Relaxed structures from a DFT study of NiCp2 adsorbed on fluorinated α-Al2O3(0001), with 15.3 bridging F per nm²

They can include metastable forms and reference structures, such as a clean host or a free molecule. Learned potentials proposed many of the starting structures, and made any amorphous part.

A slab (Al42C10F42H10NiO42, net moment 2 μB), relaxed in r2SCAN+rVV10 with the first 28 atoms held:
147
Lattice="12.5758 0 0 -6.2879 10.891 0 0 0 27" pbc="T T F"
F 10.91 0.639 5
F 1.387 1.123 5.001
F 3.873 1.349 5.001
F 6.419 2.195 5.001
F 9.472 2.679 5
F -0.618 2.905 5
F 1.928 3.751 5
F 4.981 4.235 5
F 7.466 4.461 5
F -2.563 5.307 5
F 0.489 5.791 5
F 2.975 6.017 5
F 5.521 6.863 5
F -4.002 7.347 5
F -1.516 7.573 5
F 1.03 8.419 5.001
F 4.082 8.903 5
F 6.568 9.129 5
F -3.462 9.975 5
F -0.409 10.459 5
F 2.077 10.684 5
Al 5.391 1.038 5.824
Al 0.899 2.593 5.824
Al 8.984 4.149 5.824
Al 4.492 5.705 5.824
Al 0.001 7.261 5.824
Al -4.49 8.817 5.824
Al 3.594 10.373 5.824
Al 2.696 0.518 6.153
Al 10.78 2.074 6.153
Al 6.289 3.631 6.153
Al 1.797 5.186 6.152
Al -2.694 6.742 6.152
Al 5.391 8.299 6.153
Al 0.899 9.854 6.153
O 4.28 0.076 7.066
O 6.778 0.556 7.066
O 9.605 0.924 7.066
O -0.212 1.632 7.066
O 2.287 2.112 7.066
O 5.114 2.48 7.066
O 7.873 3.188 7.066
O 10.371 3.668 7.066
O 0.622 4.036 7.066
O 3.381 4.744 7.065
O 5.88 5.224 7.066
O 8.706 5.592 7.066
O -1.11 6.3 7.066
O 1.388 6.78 7.066
O 4.215 7.148 7.066
O 6.975 7.856 7.066
O -3.103 8.335 7.066
O -0.276 8.704 7.066
O 2.483 9.412 7.066
O 4.981 9.892 7.066
O -4.768 10.259 7.066
Al 0.001 0 7.883
Al 8.085 1.556 7.882
Al 3.594 3.112 7.88
Al -0.898 4.668 7.881
Al 7.187 6.224 7.883
Al 2.696 7.78 7.881
Al -1.796 9.335 7.882
Al 5.39 1.037 8.426
Al 0.898 2.593 8.425
Al 8.984 4.149 8.426
Al 4.492 5.706 8.425
Al 0 7.262 8.426
Al -4.492 8.816 8.426
Al 3.594 10.373 8.427
O 8.361 0.113 9.243
O 11.188 0.483 9.243
O 1.111 0.961 9.24
O 3.87 1.669 9.241
O 6.697 2.038 9.242
O 9.197 2.518 9.243
O -0.621 3.225 9.242
O 2.205 3.595 9.24
O 4.705 4.073 9.241
O 7.464 4.78 9.242
O -2.286 5.151 9.242
O 0.214 5.629 9.242
O 2.972 6.337 9.241
O 5.798 6.706 9.242
O 8.298 7.185 9.243
O -1.52 7.892 9.242
O 1.307 8.262 9.243
O 3.807 8.74 9.243
O 6.565 9.448 9.243
O -3.184 9.818 9.242
O -0.684 10.297 9.243
Al 2.694 0.518 10.159
Al 10.78 2.075 10.165
Al 6.288 3.63 10.158
Al 1.797 5.187 10.159
Al -2.695 6.743 10.165
Al 5.391 8.298 10.165
Al 0.898 9.855 10.164
Al 0.001 0 10.481
Al 8.086 1.556 10.477
Al 3.595 3.112 10.476
Al -0.899 4.668 10.476
Al 7.187 6.224 10.479
Al 2.694 7.78 10.476
Al -1.797 9.336 10.477
F 7.056 0.402 11.312
F 9.6 1.244 11.312
F -0.483 1.471 11.311
F 2.559 1.958 11.301
F 5.108 2.797 11.31
F 7.596 3.024 11.313
F -1.927 3.514 11.312
F 0.617 4.354 11.311
F 3.106 4.581 11.307
F 6.154 5.066 11.304
F 8.702 5.909 11.31
F -1.383 6.137 11.311
F 1.668 6.623 11.312
F 4.208 7.464 11.312
F 6.699 7.692 11.312
F -2.825 8.181 11.311
F -0.282 9.024 11.312
F 2.209 9.248 11.312
F 5.258 9.736 11.311
F -4.77 10.578 11.309
F -2.282 10.807 11.311
H 4.396 5.651 13.231
H 1.656 3.246 13.393
H 3.538 1.326 13.639
H 6.231 3.737 13.697
C 4.738 5.322 14.199
C 2.062 2.864 14.317
C 3.052 1.851 14.447
C 5.708 4.313 14.445
Ni 3.812 3.697 15.299
C 4.283 5.808 15.454
C 1.704 3.297 15.622
H 3.532 6.569 15.605
C 3.304 1.66 15.832
H 0.987 4.068 15.859
C 5.853 4.178 15.852
H 4.016 0.97 16.257
H 6.503 3.481 16.359
C 4.972 5.102 16.476
C 2.47 2.553 16.558
H 4.836 5.23 17.538
H 2.439 2.66 17.631

A slab (Al42C10F42H10NiO42, net moment 2 μB), relaxed in r2SCAN+rVV10 with the first 28 atoms held:
147
Lattice="12.5758 0 0 -6.2879 10.891 0 0 0 27" pbc="T T F"
F 10.91 0.639 5
F 1.387 1.123 5.001
F 3.873 1.349 5.001
F 6.419 2.195 5.001
F 9.472 2.679 5
F -0.618 2.905 5
F 1.928 3.751 5
F 4.981 4.235 5
F 7.466 4.461 5
F -2.563 5.307 5
F 0.489 5.791 5
F 2.975 6.017 5
F 5.521 6.863 5
F -4.002 7.347 5
F -1.516 7.573 5
F 1.03 8.419 5.001
F 4.082 8.903 5
F 6.568 9.129 5
F -3.462 9.975 5
F -0.409 10.459 5
F 2.077 10.684 5
Al 5.391 1.038 5.824
Al 0.899 2.593 5.824
Al 8.984 4.149 5.824
Al 4.492 5.705 5.824
Al 0.001 7.261 5.824
Al -4.49 8.817 5.824
Al 3.594 10.373 5.824
Al 2.696 0.519 6.153
Al 10.78 2.074 6.152
Al 6.289 3.631 6.152
Al 1.797 5.186 6.152
Al -2.694 6.742 6.152
Al 5.391 8.298 6.152
Al 0.899 9.854 6.153
O 4.28 0.076 7.066
O 6.779 0.556 7.066
O 9.605 0.924 7.066
O -0.212 1.632 7.066
O 2.287 2.112 7.065
O 5.114 2.48 7.065
O 7.873 3.188 7.065
O 10.372 3.668 7.066
O 0.622 4.036 7.066
O 3.381 4.744 7.065
O 5.88 5.224 7.066
O 8.707 5.592 7.065
O -1.11 6.3 7.066
O 1.389 6.78 7.066
O 4.215 7.148 7.065
O 6.975 7.855 7.066
O -3.103 8.335 7.065
O -0.276 8.703 7.066
O 2.483 9.412 7.066
O 4.982 9.891 7.066
O -4.768 10.259 7.066
Al 0.001 0 7.882
Al 8.086 1.556 7.88
Al 3.594 3.112 7.88
Al -0.897 4.668 7.881
Al 7.187 6.223 7.881
Al 2.696 7.78 7.88
Al -1.796 9.335 7.881
Al 5.391 1.037 8.425
Al 0.899 2.593 8.425
Al 8.985 4.149 8.425
Al 4.493 5.706 8.425
Al 0 7.261 8.425
Al -4.491 8.816 8.426
Al 3.594 10.372 8.426
O 8.362 0.113 9.242
O 11.188 0.482 9.243
O 1.112 0.961 9.239
O 3.871 1.668 9.239
O 6.698 2.038 9.24
O 9.197 2.517 9.242
O -0.621 3.225 9.242
O 2.206 3.595 9.24
O 4.705 4.072 9.239
O 7.464 4.78 9.239
O -2.285 5.15 9.242
O 0.215 5.629 9.242
O 2.972 6.336 9.241
O 5.799 6.706 9.241
O 8.299 7.184 9.242
O -1.519 7.892 9.242
O 1.307 8.262 9.242
O 3.807 8.74 9.242
O 6.565 9.448 9.242
O -3.183 9.817 9.241
O -0.684 10.296 9.242
Al 2.694 0.518 10.158
Al 10.781 2.074 10.164
Al 6.289 3.63 10.156
Al 1.797 5.187 10.159
Al -2.694 6.742 10.164
Al 5.391 8.298 10.164
Al 0.899 9.854 10.163
Al 0.001 -0.001 10.479
Al 8.086 1.556 10.476
Al 3.596 3.112 10.474
Al -0.898 4.668 10.476
Al 7.188 6.224 10.478
Al 2.695 7.78 10.475
Al -1.796 9.335 10.476
F 7.056 0.402 11.311
F 9.6 1.243 11.312
F -0.484 1.47 11.31
F 2.56 1.958 11.299
F 5.11 2.796 11.308
F 7.598 3.025 11.311
F -1.926 3.513 11.311
F 0.619 4.354 11.312
F 3.108 4.581 11.308
F 6.153 5.066 11.299
F 8.702 5.907 11.309
F -1.382 6.136 11.31
F 1.668 6.623 11.311
F 4.209 7.463 11.311
F 6.699 7.691 11.31
F -2.825 8.181 11.31
F -0.282 9.023 11.311
F 2.209 9.248 11.311
F 5.258 9.735 11.31
F -4.77 10.577 11.307
F -2.28 10.807 11.308
H 4.524 5.645 13.255
H 3.86 1.341 13.503
H 1.871 3.169 13.483
H 6.48 3.83 13.628
C 4.914 5.317 14.205
C 3.396 1.791 14.367
C 2.351 2.755 14.357
C 5.947 4.36 14.402
Ni 4.113 3.621 15.29
C 4.47 5.75 15.483
C 3.74 1.532 15.721
C 2.052 3.09 15.705
H 3.683 6.464 15.672
C 6.139 4.203 15.801
H 1.313 3.807 16.029
H 4.511 0.856 16.06
H 6.842 3.534 16.273
C 2.909 2.334 16.548
C 5.227 5.063 16.469
H 5.115 5.161 17.538
H 2.937 2.375 17.625

A slab (Al42C10F42H10NiO42, net moment 2 μB), relaxed in r2SCAN+rVV10 with the first 28 atoms held:
147
Lattice="12.5758 0 0 -6.2879 10.891 0 0 0 27" pbc="T T F"
F 10.91 0.639 5
F 1.387 1.123 5.001
F 3.873 1.349 5.001
F 6.419 2.195 5.001
F 9.472 2.679 5
F -0.618 2.905 5
F 1.928 3.751 5
F 4.981 4.235 5
F 7.466 4.461 5
F -2.563 5.307 5
F 0.489 5.791 5
F 2.975 6.017 5
F 5.521 6.863 5
F -4.002 7.347 5
F -1.516 7.573 5
F 1.03 8.419 5.001
F 4.082 8.903 5
F 6.568 9.129 5
F -3.462 9.975 5
F -0.409 10.459 5
F 2.077 10.684 5
Al 5.391 1.038 5.824
Al 0.899 2.593 5.824
Al 8.984 4.149 5.824
Al 4.492 5.705 5.824
Al 0.001 7.261 5.824
Al -4.49 8.817 5.824
Al 3.594 10.373 5.824
Al 2.696 0.518 6.152
Al 10.78 2.074 6.152
Al 6.289 3.631 6.152
Al 1.797 5.186 6.152
Al -2.694 6.742 6.152
Al 5.391 8.298 6.152
Al 0.899 9.854 6.153
O 4.28 0.076 7.066
O 6.779 0.556 7.066
O 9.605 0.924 7.066
O -0.212 1.632 7.066
O 2.287 2.112 7.065
O 5.114 2.48 7.065
O 7.873 3.188 7.066
O 10.371 3.668 7.066
O 0.621 4.036 7.065
O 3.382 4.744 7.065
O 5.88 5.224 7.066
O 8.707 5.591 7.066
O -1.11 6.3 7.066
O 1.388 6.779 7.066
O 4.215 7.147 7.066
O 6.975 7.855 7.066
O -3.103 8.335 7.066
O -0.276 8.703 7.066
O 2.483 9.412 7.066
O 4.981 9.891 7.066
O -4.768 10.259 7.066
Al 0.001 0 7.882
Al 8.086 1.556 7.881
Al 3.594 3.111 7.879
Al -0.898 4.668 7.88
Al 7.187 6.224 7.881
Al 2.696 7.78 7.881
Al -1.796 9.335 7.881
Al 5.391 1.037 8.425
Al 0.898 2.592 8.424
Al 8.984 4.149 8.426
Al 4.493 5.706 8.425
Al 0.001 7.262 8.425
Al -4.491 8.816 8.425
Al 3.594 10.372 8.426
O 8.362 0.113 9.242
O 11.189 0.482 9.243
O 1.111 0.96 9.239
O 3.871 1.669 9.239
O 6.697 2.038 9.242
O 9.197 2.517 9.243
O -0.621 3.224 9.242
O 2.205 3.596 9.238
O 4.706 4.074 9.242
O 7.463 4.78 9.242
O -2.286 5.15 9.242
O 0.213 5.628 9.241
O 2.972 6.336 9.24
O 5.799 6.706 9.242
O 8.299 7.184 9.241
O -1.519 7.892 9.242
O 1.308 8.262 9.241
O 3.808 8.74 9.242
O 6.565 9.447 9.242
O -3.183 9.817 9.24
O -0.684 10.296 9.242
Al 2.695 0.517 10.156
Al 10.78 2.074 10.163
Al 6.289 3.629 10.161
Al 1.796 5.187 10.156
Al -2.694 6.743 10.163
Al 5.391 8.298 10.165
Al 0.899 9.853 10.163
Al 8.086 1.555 10.477
Al 3.593 3.115 10.473
Al -0.898 4.667 10.476
Al 7.188 6.225 10.476
Al 2.697 7.78 10.477
Al -1.796 9.336 10.477
Al -6.287 10.889 10.479
F 7.055 0.401 11.311
F 9.6 1.243 11.311
F -0.483 1.47 11.311
F 2.557 1.96 11.295
F 5.105 2.801 11.314
F 7.597 3.023 11.311
F -1.925 3.512 11.312
F 0.618 4.353 11.311
F 3.105 4.584 11.305
F 6.159 5.068 11.31
F 8.702 5.909 11.31
F -1.382 6.136 11.311
F 1.66 6.625 11.305
F 4.209 7.461 11.31
F 6.701 7.691 11.311
F -2.824 8.181 11.31
F -0.282 9.022 11.311
F 2.209 9.247 11.311
F 5.259 9.735 11.31
F -4.769 10.578 11.307
F -2.28 10.809 11.307
H 4.666 5.048 13.346
H 1.244 2.436 13.376
H 3.779 1.515 13.525
H 2.136 5.91 13.683
C 1.791 2.214 14.279
C 4.17 5.209 14.29
C 3.128 1.734 14.357
C 2.836 5.67 14.468
Ni 3.015 3.682 15.309
C 1.308 2.379 15.605
C 4.73 4.984 15.576
C 3.468 1.603 15.73
H 5.724 4.615 15.778
H 0.331 2.745 15.883
C 2.575 5.73 15.863
H 4.421 1.275 16.117
H 1.645 6.027 16.322
C 2.344 2.001 16.502
C 3.745 5.306 16.548
H 2.291 2.027 17.579
H 3.859 5.223 17.618

A slab (Al42C10F42H10NiO42, net moment 2 μB), relaxed in r2SCAN+rVV10 with the first 28 atoms held:
147
Lattice="12.5758 0 0 -6.2879 10.891 0 0 0 27" pbc="T T F"
F 10.91 0.639 5
F 1.387 1.123 5.001
F 3.873 1.349 5.001
F 6.419 2.195 5.001
F 9.472 2.679 5
F -0.618 2.905 5
F 1.928 3.751 5
F 4.981 4.235 5
F 7.466 4.461 5
F -2.563 5.307 5
F 0.489 5.791 5
F 2.975 6.017 5
F 5.521 6.863 5
F -4.002 7.347 5
F -1.516 7.573 5
F 1.03 8.419 5.001
F 4.082 8.903 5
F 6.568 9.129 5
F -3.462 9.975 5
F -0.409 10.459 5
F 2.077 10.684 5
Al 5.391 1.038 5.824
Al 0.899 2.593 5.824
Al 8.984 4.149 5.824
Al 4.492 5.705 5.824
Al 0.001 7.261 5.824
Al -4.49 8.817 5.824
Al 3.594 10.373 5.824
Al 2.696 0.519 6.153
Al 10.78 2.075 6.152
Al 6.289 3.631 6.153
Al 1.797 5.186 6.152
Al -2.694 6.742 6.152
Al 5.391 8.298 6.152
Al 0.899 9.854 6.152
O 4.28 0.076 7.065
O 6.779 0.556 7.066
O 9.605 0.924 7.066
O -0.212 1.632 7.066
O 2.287 2.112 7.066
O 5.114 2.48 7.066
O 7.873 3.188 7.066
O 10.371 3.668 7.065
O 0.622 4.036 7.065
O 3.382 4.744 7.066
O 5.88 5.224 7.066
O 8.707 5.591 7.065
O -1.11 6.3 7.065
O 1.389 6.779 7.066
O 4.215 7.148 7.066
O 6.975 7.856 7.065
O -3.103 8.335 7.065
O -0.276 8.704 7.065
O 2.484 9.412 7.066
O 4.982 9.891 7.066
O -4.768 10.259 7.065
Al 0.001 0 7.88
Al 8.085 1.556 7.881
Al 3.594 3.113 7.881
Al -0.897 4.668 7.88
Al 7.187 6.224 7.882
Al 2.696 7.779 7.881
Al -1.795 9.335 7.879
Al 5.391 1.039 8.425
Al 0.899 2.594 8.425
Al 8.983 4.149 8.425
Al 4.493 5.705 8.426
Al 0.002 7.261 8.424
Al -4.491 8.816 8.424
Al 3.594 10.373 8.425
O 8.363 0.113 9.241
O 11.189 0.483 9.242
O 1.112 0.961 9.241
O 3.87 1.67 9.24
O 6.698 2.038 9.242
O 9.198 2.517 9.241
O -0.621 3.225 9.242
O 2.206 3.595 9.242
O 4.706 4.073 9.242
O 7.464 4.78 9.242
O -2.285 5.15 9.24
O 0.214 5.629 9.242
O 2.972 6.337 9.242
O 5.799 6.707 9.242
O 8.298 7.184 9.239
O -1.518 7.893 9.239
O 1.308 8.262 9.241
O 3.808 8.741 9.242
O 6.566 9.448 9.242
O -3.184 9.819 9.238
O -0.683 10.297 9.241
Al 2.695 0.52 10.156
Al 10.781 2.075 10.163
Al 6.289 3.63 10.166
Al 1.798 5.187 10.163
Al -2.695 6.742 10.156
Al 5.391 8.298 10.163
Al 0.9 9.853 10.159
Al 0 0.001 10.475
Al 8.087 1.558 10.477
Al 3.596 3.114 10.477
Al -0.898 4.669 10.476
Al 7.188 6.222 10.479
Al 2.697 7.78 10.477
Al -1.796 9.338 10.473
F 7.057 0.4 11.308
F 9.601 1.242 11.31
F -0.484 1.469 11.311
F 2.561 1.958 11.307
F 5.108 2.794 11.31
F 7.6 3.025 11.31
F -1.926 3.514 11.31
F 0.616 4.356 11.311
F 3.108 4.581 11.311
F 6.157 5.069 11.31
F 8.705 5.912 11.307
F -1.383 6.141 11.309
F 1.667 6.625 11.311
F 4.211 7.467 11.311
F 6.704 7.694 11.31
F -2.83 8.183 11.296
F -0.283 9.024 11.311
F 2.208 9.248 11.31
F 5.263 9.737 11.312
F -4.772 10.578 11.31
F -2.283 10.808 11.303
H -4.295 8.84 13.261
H 5.693 0.048 13.375
H 3.316 1.296 13.602
H -1.954 7.556 13.642
C -3.859 8.578 14.213
C 5.194 0.303 14.296
C 3.943 0.968 14.416
C -2.623 7.904 14.413
Ni -2.506 9.883 15.291
C -4.411 8.869 15.489
C 5.667 0.018 15.605
H -5.337 9.392 15.674
C 3.646 1.094 15.8
C -2.413 7.781 15.813
H 0.296 10.394 15.848
H 2.756 1.539 16.219
H -1.555 7.329 16.287
C 4.711 0.507 16.535
C -3.518 8.377 16.477
H -3.646 8.459 17.546
H 4.772 0.427 17.609

A slab (Al42C10F42H10NiO42, net moment 2 μB), relaxed in r2SCAN+rVV10 with the first 28 atoms held:
147
Lattice="12.5758 0 0 -6.2879 10.891 0 0 0 27" pbc="T T F"
F 10.91 0.639 5
F 1.387 1.123 5.001
F 3.873 1.349 5.001
F 6.419 2.195 5.001
F 9.472 2.679 5
F -0.618 2.905 5
F 1.928 3.751 5
F 4.981 4.235 5
F 7.466 4.461 5
F -2.563 5.307 5
F 0.489 5.791 5
F 2.975 6.017 5
F 5.521 6.863 5
F -4.002 7.347 5
F -1.516 7.573 5
F 1.03 8.419 5.001
F 4.082 8.903 5
F 6.568 9.129 5
F -3.462 9.975 5
F -0.409 10.459 5
F 2.077 10.684 5
Al 5.391 1.038 5.824
Al 0.899 2.593 5.824
Al 8.984 4.149 5.824
Al 4.492 5.705 5.824
Al 0.001 7.261 5.824
Al -4.49 8.817 5.824
Al 3.594 10.373 5.824
Al 2.696 0.519 6.153
Al 10.78 2.075 6.152
Al 6.289 3.631 6.153
Al 1.797 5.186 6.152
Al -2.694 6.742 6.152
Al 5.39 8.298 6.152
Al 0.899 9.854 6.153
O 4.28 0.076 7.066
O 6.778 0.556 7.066
O 9.605 0.924 7.066
O -0.212 1.632 7.066
O 2.287 2.112 7.066
O 5.113 2.48 7.066
O 7.873 3.188 7.066
O 10.371 3.668 7.066
O 0.622 4.036 7.066
O 3.381 4.744 7.066
O 5.88 5.224 7.065
O 8.707 5.592 7.065
O -1.109 6.3 7.065
O 1.389 6.779 7.066
O 4.215 7.148 7.065
O 6.975 7.856 7.065
O -3.103 8.336 7.065
O -0.276 8.704 7.066
O 2.483 9.412 7.066
O 4.982 9.892 7.066
O -4.768 10.259 7.066
Al 0.001 0 7.88
Al 8.085 1.556 7.881
Al 3.594 3.112 7.883
Al -0.897 4.668 7.88
Al 7.187 6.224 7.879
Al 2.696 7.78 7.881
Al -1.795 9.335 7.882
Al 5.39 1.037 8.426
Al 0.9 2.594 8.426
Al 8.983 4.149 8.425
Al 4.492 5.705 8.425
Al 0.002 7.261 8.425
Al -4.49 8.818 8.425
Al 3.593 10.373 8.425
O 8.362 0.113 9.242
O 11.188 0.483 9.242
O 1.112 0.961 9.242
O 3.87 1.669 9.242
O 6.698 2.039 9.241
O 9.197 2.518 9.242
O -0.621 3.224 9.242
O 2.206 3.594 9.243
O 4.705 4.073 9.24
O 7.463 4.78 9.24
O -2.285 5.15 9.24
O 0.214 5.629 9.242
O 2.972 6.337 9.242
O 5.799 6.707 9.24
O 8.299 7.184 9.239
O -1.518 7.892 9.24
O 1.308 8.262 9.242
O 3.808 8.741 9.242
O 6.565 9.449 9.24
O -3.184 9.818 9.241
O -0.684 10.297 9.242
Al 2.697 0.519 10.164
Al 10.78 2.075 10.163
Al 6.287 3.63 10.159
Al 1.798 5.187 10.165
Al -2.694 6.742 10.155
Al 5.391 8.3 10.158
Al 0.899 9.854 10.164
Al 0 0.002 10.475
Al 8.085 1.557 10.477
Al 3.594 3.112 10.48
Al -0.896 4.668 10.476
Al 7.188 6.224 10.474
Al 2.695 7.78 10.476
Al -1.795 9.336 10.478
F 7.056 0.402 11.311
F 9.599 1.244 11.312
F -0.486 1.469 11.311
F 2.563 1.956 11.31
F 5.111 2.799 11.309
F 7.6 3.028 11.31
F -1.927 3.515 11.311
F 0.617 4.355 11.312
F 3.11 4.582 11.31
F 6.153 5.071 11.301
F 8.702 5.908 11.308
F -1.385 6.137 11.311
F 1.667 6.625 11.311
F 4.211 7.467 11.311
F 6.702 7.694 11.306
F -2.83 8.178 11.299
F -0.281 9.02 11.31
F 2.211 9.248 11.311
F 5.262 9.736 11.311
F -4.774 10.575 11.311
F -2.284 10.803 11.311
H -4.448 8.815 13.248
H 5.365 6.462 13.404
H 7.179 4.478 13.643
H -2.66 6.833 13.617
C -4.082 8.457 14.197
C 5.764 6.07 14.326
C -3.138 7.411 14.392
C 6.718 5.023 14.453
Ni 7.551 6.844 15.295
C -4.477 8.934 15.476
C 5.433 6.522 15.631
H -5.195 9.717 15.666
C 6.973 4.828 15.837
C -2.951 7.244 15.79
H 4.746 7.32 15.87
H 7.663 4.114 16.26
H -2.308 6.516 16.261
C -3.778 8.185 16.46
C 6.178 5.754 16.566
H -3.873 8.298 17.529
H 6.159 5.867 17.639
